Relaxed structures: LaPd4Al

In LaPd4Al, one La atom in 6 was replaced by Sc, Ba or Hf. All runs used one cell of 36 atoms, in which the atoms and the lattice relaxed.

LaPd4Al (Cmmm), relaxed in r2SCAN:
{"group": "Cmmm", "cell": {"a": 5.646, "b": 8.724, "c": 4.427}, "sites": [["Al", "2c", 0, 0.5, 0.5], ["La", "2a", 0, 0, 0], ["Pd", "4f", 0.25, 0.25, 0.5], ["Pd", "4i", 0, 0.3406, 0]]}

LaPd4Al (Cmmm), relaxed in PBEsol:
{"group": "Cmmm", "cell": {"a": 5.57, "b": 8.679, "c": 4.398}, "sites": [["Al", "2c", 0, 0.5, 0.5], ["La", "2a", 0, 0, 0], ["Pd", "4f", 0.25, 0.25, 0.5], ["Pd", "4i", 0, 0.3397, 0]]}

LaPd4Al (Cmmm), relaxed in HSE06:
{"group": "Cmmm", "cell": {"a": 5.663, "b": 8.683, "c": 4.44}, "sites": [["Al", "2c", 0, 0.5, 0.5], ["La", "2a", 0, 0, 0], ["Pd", "4f", 0.25, 0.25, 0.5], ["Pd", "4i", 0, 0.3409, 0]]}

Sc substituting for La in LaPd4Al (Cmmm), 1 in 6, relaxed in r2SCAN:
{"group": "Cmmm", "cell": {"a": 8.665, "b": 16.792, "c": 8.867}, "sites": [["Al", "4l", 0, 0.5, 0.2473], ["Al", "8n", 0, 0.1649, 0.2484], ["La", "2d", 0, 0, 0.5], ["La", "4i", 0, 0.3316, 0], ["La", "4j", 0, 0.3336, 0.5], ["Pd", "4g", 0.1656, 0.5, 0], ["Pd", "4h", 0.1591, 0.5, 0.5], ["Pd", "8m", 0.25, 0.25, 0.2451], ["Pd", "8p", 0.1577, 0.1595, 0], ["Pd", "8q", 0.1601, 0.1682, 0.5], ["Pd", "16r", 0.2481, 0.0822, 0.2511], ["Sc", "2a", 0, 0, 0]]}

Sc substituting for La in LaPd4Al (Cmmm), 1 in 6, relaxed in PBEsol:
{"group": "Cmmm", "cell": {"a": 8.622, "b": 16.584, "c": 8.809}, "sites": [["Al", "4l", 0, 0.5, 0.2473], ["Al", "8n", 0, 0.1651, 0.2487], ["La", "2d", 0, 0, 0.5], ["La", "4i", 0, 0.3318, 0], ["La", "4j", 0, 0.3336, 0.5], ["Pd", "4g", 0.1664, 0.5, 0], ["Pd", "4h", 0.1599, 0.5, 0.5], ["Pd", "8m", 0.25, 0.25, 0.2453], ["Pd", "8p", 0.1585, 0.1601, 0], ["Pd", "8q", 0.1609, 0.1682, 0.5], ["Pd", "16r", 0.2483, 0.0824, 0.2512], ["Sc", "2a", 0, 0, 0]]}

Sc substituting for La in LaPd4Al (Cmmm), 1 in 6, relaxed in HSE06:
{"group": "Cmmm", "cell": {"a": 8.618, "b": 16.853, "c": 8.894}, "sites": [["Al", "4l", 0, 0.5, 0.2475], ["Al", "8n", 0, 0.1649, 0.2483], ["La", "2d", 0, 0, 0.5], ["La", "4i", 0, 0.3316, 0], ["La", "4j", 0, 0.3336, 0.5], ["Pd", "4g", 0.1654, 0.5, 0], ["Pd", "4h", 0.1589, 0.5, 0.5], ["Pd", "8m", 0.25, 0.25, 0.2454], ["Pd", "8p", 0.1576, 0.1597, 0], ["Pd", "8q", 0.1598, 0.1682, 0.5], ["Pd", "16r", 0.2483, 0.0823, 0.2511], ["Sc", "2a", 0, 0, 0]]}

Ba substituting for La in LaPd4Al (Cmmm), 1 in 6, relaxed in r2SCAN:
{"group": "Cmmm", "cell": {"a": 8.757, "b": 17.07, "c": 8.83}, "sites": [["Al", "4l", 0, 0.5, 0.2504], ["Al", "8n", 0, 0.1679, 0.2503], ["Ba", "2a", 0, 0, 0], ["La", "2d", 0, 0, 0.5], ["La", "4i", 0, 0.3345, 0], ["La", "4j", 0, 0.3338, 0.5], ["Pd", "4g", 0.1561, 0.5, 0], ["Pd", "4h", 0.1599, 0.5, 0.5], ["Pd", "8m", 0.25, 0.25, 0.2527], ["Pd", "8p", 0.1601, 0.1703, 0], ["Pd", "8q", 0.1584, 0.1658, 0.5], ["Pd", "16r", 0.2444, 0.4149, 0.2503]]}

Ba substituting for La in LaPd4Al (Cmmm), 1 in 6, relaxed in PBEsol:
{"group": "Cmmm", "cell": {"a": 8.708, "b": 16.823, "c": 8.778}, "sites": [["Al", "4l", 0, 0.5, 0.2505], ["Al", "8n", 0, 0.1676, 0.25], ["Ba", "2a", 0, 0, 0], ["La", "2d", 0, 0, 0.5], ["La", "4i", 0, 0.3344, 0], ["La", "4j", 0, 0.3336, 0.5], ["Pd", "4g", 0.1572, 0.5, 0], ["Pd", "4h", 0.1606, 0.5, 0.5], ["Pd", "8m", 0.25, 0.25, 0.2526], ["Pd", "8p", 0.1612, 0.17, 0], ["Pd", "8q", 0.1593, 0.1658, 0.5], ["Pd", "16r", 0.245, 0.4152, 0.2502]]}

Ba substituting for La in LaPd4Al (Cmmm), 1 in 6, relaxed in HSE06:
{"group": "Cmmm", "cell": {"a": 8.715, "b": 17.132, "c": 8.853}, "sites": [["Al", "4l", 0, 0.5, 0.2501], ["Al", "8n", 0, 0.168, 0.2504], ["Ba", "2a", 0, 0, 0], ["La", "2d", 0, 0, 0.5], ["La", "4i", 0, 0.3344, 0], ["La", "4j", 0, 0.3338, 0.5], ["Pd", "4g", 0.156, 0.5, 0], ["Pd", "4h", 0.1594, 0.5, 0.5], ["Pd", "8m", 0.25, 0.25, 0.2525], ["Pd", "8p", 0.1598, 0.1701, 0], ["Pd", "8q", 0.1581, 0.1659, 0.5], ["Pd", "16r", 0.2439, 0.4148, 0.2505]]}

Hf substituting for La in LaPd4Al (Cmmm), 1 in 6, relaxed in r2SCAN:
{"group": "Cmmm", "cell": {"a": 8.655, "b": 16.741, "c": 8.881}, "sites": [["Al", "4l", 0, 0.5, 0.2467], ["Al", "8n", 0, 0.1653, 0.2488], ["Hf", "2a", 0, 0, 0], ["La", "2d", 0, 0, 0.5], ["La", "4i", 0, 0.3312, 0], ["La", "4j", 0, 0.3338, 0.5], ["Pd", "4g", 0.167, 0.5, 0], ["Pd", "4h", 0.1587, 0.5, 0.5], ["Pd", "8m", 0.25, 0.25, 0.2435], ["Pd", "8p", 0.1571, 0.1577, 0], ["Pd", "8q", 0.1605, 0.169, 0.5], ["Pd", "16r", 0.2444, 0.0815, 0.2514]]}

Hf substituting for La in LaPd4Al (Cmmm), 1 in 6, relaxed in PBEsol:
{"group": "Cmmm", "cell": {"a": 8.614, "b": 16.541, "c": 8.819}, "sites": [["Al", "4l", 0, 0.5, 0.2468], ["Al", "8n", 0, 0.1656, 0.2492], ["Hf", "2a", 0, 0, 0], ["La", "2d", 0, 0, 0.5], ["La", "4i", 0, 0.3314, 0], ["La", "4j", 0, 0.3339, 0.5], ["Pd", "4g", 0.1675, 0.5, 0], ["Pd", "4h", 0.1596, 0.5, 0.5], ["Pd", "8m", 0.25, 0.25, 0.2436], ["Pd", "8p", 0.1577, 0.1583, 0], ["Pd", "8q", 0.1613, 0.169, 0.5], ["Pd", "16r", 0.245, 0.0818, 0.2515]]}

Hf substituting for La in LaPd4Al (Cmmm), 1 in 6, relaxed in HSE06:
{"group": "Cmmm", "cell": {"a": 8.611, "b": 16.794, "c": 8.908}, "sites": [["Al", "4l", 0, 0.5, 0.2467], ["Al", "8n", 0, 0.1653, 0.2487], ["Hf", "2a", 0, 0, 0], ["La", "2d", 0, 0, 0.5], ["La", "4i", 0, 0.3313, 0], ["La", "4j", 0, 0.334, 0.5], ["Pd", "4g", 0.1668, 0.5, 0], ["Pd", "4h", 0.1585, 0.5, 0.5], ["Pd", "8m", 0.25, 0.25, 0.2438], ["Pd", "8p", 0.1569, 0.158, 0], ["Pd", "8q", 0.1602, 0.169, 0.5], ["Pd", "16r", 0.2441, 0.0815, 0.2514]]}
